Relaxed crystal structures

Cu2CdGeS4 (I-4), relaxed in r2SCAN+rVV10:
{"group": "I-4", "cell": {"a": 5.376, "c": 10.844}, "sites": [["Cu", "2a", 0, 0, 0], ["Cu", "2c", 0, 0.5, 0.25], ["Cd", "2b", 0, 0, 0.5], ["Ge", "2d", 0, 0.5, 0.75], ["S", "8g", 0.2263, 0.2355, 0.8661]]}

Be2GeSiAs4 (C2), relaxed in r2SCAN+rVV10:
{"group": "C2", "cell": {"a": 11.976, "b": 5.353, "c": 10.702, "beta": 116.53}, "sites": [["Be", "4c", 0.126, 0, 0.9374], ["Be", "4c", 0.124, -0.0025, 0.4375], ["Ge", "4c", 0.1257, 0.4983, 0.1888], ["Si", "4c", 0.1242, 0.4993, 0.6861], ["As", "2a", 0, 0.2201, 0], ["As", "2b", 0, 0.2313, 0.5], ["As", "4c", 0.9967, 0.7718, 0.2507], ["As", "4c", 0.253, 0.7558, 0.116], ["As", "4c", 0.2471, 0.7418, 0.611]]}

Be2GeSiAs4 (P21), relaxed in r2SCAN+rVV10:
{"group": "P2_1", "cell": {"a": 7.535, "b": 6.238, "c": 6.528, "beta": 90.09}, "sites": [["Be", "2a", 0.6232, -0.0007, 0.0873], ["Be", "2a", 0.874, 0, 0.5836], ["Ge", "2a", 0.1271, 0.0016, 0.0831], ["Si", "2a", 0.3762, -0.0019, 0.5823], ["As", "2a", 0.1404, 0.3911, 0.0909], ["As", "2a", 0.3666, 0.3791, 0.5881], ["As", "2a", 0.6101, 0.3612, 0.0822], ["As", "2a", 0.8837, 0.3622, 0.5704]]}

Be2GeSiAs4 (Pc), relaxed in r2SCAN+rVV10:
{"group": "Pc", "cell": {"a": 6.24, "b": 7.535, "c": 6.528, "beta": 89.93}, "sites": [["Be", "2a", 0, 0.3765, 0.085], ["Be", "2a", 0.4999, 0.1271, 0.914], ["Ge", "2a", 0.0006, 0.8739, 0.0815], ["Si", "2a", 0.4997, 0.6229, 0.9163], ["As", "2a", 0.391, 0.8838, 0.0858], ["As", "2a", 0.8796, 0.6099, 0.9067], ["As", "2a", 0.3629, 0.3668, 0.0788], ["As", "2a", 0.8611, 0.1404, 0.9261]]}

Be2GeSiAs4 (Pc), relaxed in r2SCAN+rVV10:
{"group": "Pc", "cell": {"a": 9.781, "b": 6.528, "c": 9.784, "beta": 100.76}, "sites": [["Be", "2a", 0.6875, 0.8346, 0.3125], ["Be", "2a", 0.1883, 0.836, 0.8107], ["Be", "2a", 0.5629, 0.3344, 0.4366], ["Be", "2a", 0.0623, 0.3364, 0.9371], ["Ge", "2a", 0.9362, 0.833, 0.0618], ["Ge", "2a", 0.3141, 0.3324, 0.6873], ["Si", "2a", 0.4389, 0.8325, 0.5623], ["Si", "2a", 0.8121, 0.3329, 0.1858], ["As", "2a", 0.1238, 0.8408, 0.2627], ["As", "2a", 0.6253, 0.8385, 0.758], ["As", "2a", 0.0098, 0.3402, 0.3692], ["As", "2a", 0.5129, 0.3391, 0.8779], ["As", "2a", 0.8732, 0.8205, 0.488], ["As", "2a", 0.3763, 0.8321, 0.9856], ["As", "2a", 0.7354, 0.3312, 0.6252], ["As", "2a", 0.2403, 0.3215, 0.1222]]}

Be2GeSiAs4 (P21), relaxed in r2SCAN+rVV10:
{"group": "P2_1", "cell": {"a": 9.968, "b": 6.24, "c": 9.967, "beta": 98.19}, "sites": [["Be", "2a", 0.1063, 0.0012, 0.4815], ["Be", "2a", 0.604, -0.0019, 0.9793], ["Be", "2a", 0.48, 0, 0.6051], ["Be", "2a", 0.9808, -0.0006, 0.1051], ["Ge", "2a", 0.8548, 0.0007, 0.7295], ["Ge", "2a", 0.7274, 0.0005, 0.3516], ["Si", "2a", 0.3536, -0.0004, 0.2278], ["Si", "2a", 0.2298, -0.0002, 0.8567], ["As", "2a", 0.8609, 0.3914, 0.7259], ["As", "2a", 0.3654, 0.3793, 0.2268], ["As", "2a", 0.2261, 0.3795, 0.8674], ["As", "2a", 0.7265, 0.3913, 0.3588], ["As", "2a", 0.0928, 0.3613, 0.483], ["As", "2a", 0.5967, 0.3623, 0.9801], ["As", "2a", 0.4866, 0.3619, 0.5967], ["As", "2a", 0.9766, 0.3615, 0.0928]]}

Be2GeSiAs4 (Cc), relaxed in r2SCAN+rVV10:
{"group": "Cc", "cell": {"a": 12.478, "b": 13.058, "c": 9.783, "beta": 129.63}, "sites": [["Be", "4a", 0.3125, 0.9182, 0.625], ["Be", "4a", 0.8132, 0.9171, 0.6249], ["Be", "4a", 0.4397, 0.1669, 0.8749], ["Be", "4a", 0.9367, 0.1684, 0.8762], ["Ge", "4a", 0.0646, 0.917, 0.127], ["Ge", "4a", 0.6874, 0.1655, 0.3756], ["Si", "4a", 0.5616, 0.9156, 0.1246], ["Si", "4a", 0.1878, 0.1672, 0.3738], ["As", "4a", 0.8774, 0.9211, 0.1416], ["As", "4a", 0.3748, 0.9185, 0.1324], ["As", "4a", 0.9916, 0.1709, 0.362], ["As", "4a", 0.487, 0.1687, 0.3649], ["As", "4a", 0.1267, 0.9097, 0.615], ["As", "4a", 0.6253, 0.9168, 0.6119], ["As", "4a", 0.2673, 0.163, 0.891], ["As", "4a", 0.7585, 0.1635, 0.8832]]}

Be2GeSiAs4 (P21), relaxed in r2SCAN+rVV10:
{"group": "P2_1", "cell": {"a": 7.55, "b": 12.419, "c": 6.543, "beta": 90.03}, "sites": [["Be", "2a", 0.8738, 0.0002, 0.4175], ["Be", "2a", 0.1253, 0, 0.9188], ["Be", "2a", 0.3753, 0.2502, 0.7511], ["Be", "2a", 0.6244, 0.2499, 0.2479], ["Ge", "2a", 0.3755, 0.0003, 0.4172], ["Ge", "2a", 0.8763, 0.2502, 0.7498], ["Si", "2a", 0.6249, -0.0015, 0.9162], ["Si", "2a", 0.1262, 0.2517, 0.2496], ["As", "2a", 0.3842, 0.1967, 0.4234], ["As", "2a", 0.612, 0.1896, 0.9234], ["As", "2a", 0.8669, 0.1829, 0.4033], ["As", "2a", 0.1399, 0.1821, 0.9152], ["As", "2a", 0.8901, 0.444, 0.7584], ["As", "2a", 0.1157, 0.4423, 0.2563], ["As", "2a", 0.3611, 0.4305, 0.7475], ["As", "2a", 0.6346, 0.4303, 0.2361]]}

Be2GeSiAs4 (Pc), relaxed in r2SCAN+rVV10:
{"group": "Pc", "cell": {"a": 7.557, "b": 6.539, "c": 12.416, "beta": 89.98}, "sites": [["Be", "2a", 0.875, 0.6698, 0], ["Be", "2a", 0.1263, 0.1659, 0.0003], ["Be", "2a", 0.3789, -0.0003, 0.2503], ["Be", "2a", 0.6281, 0.4991, 0.25], ["Ge", "2a", 0.3786, 0.6666, 0.0002], ["Ge", "2a", 0.1253, 0.4995, 0.2518], ["Si", "2a", 0.6281, 0.1665, -0.0013], ["Si", "2a", 0.8755, -0.0006, 0.2503], ["As", "2a", 0.3911, 0.6739, 0.1957], ["As", "2a", 0.6193, 0.1722, 0.1909], ["As", "2a", 0.8627, 0.6649, 0.1819], ["As", "2a", 0.1355, 0.1528, 0.1833], ["As", "2a", 0.8856, 0.0063, 0.4405], ["As", "2a", 0.1114, 0.5085, 0.4461], ["As", "2a", 0.3686, 0.9868, 0.4308], ["As", "2a", 0.6418, 0.4969, 0.4303]]}
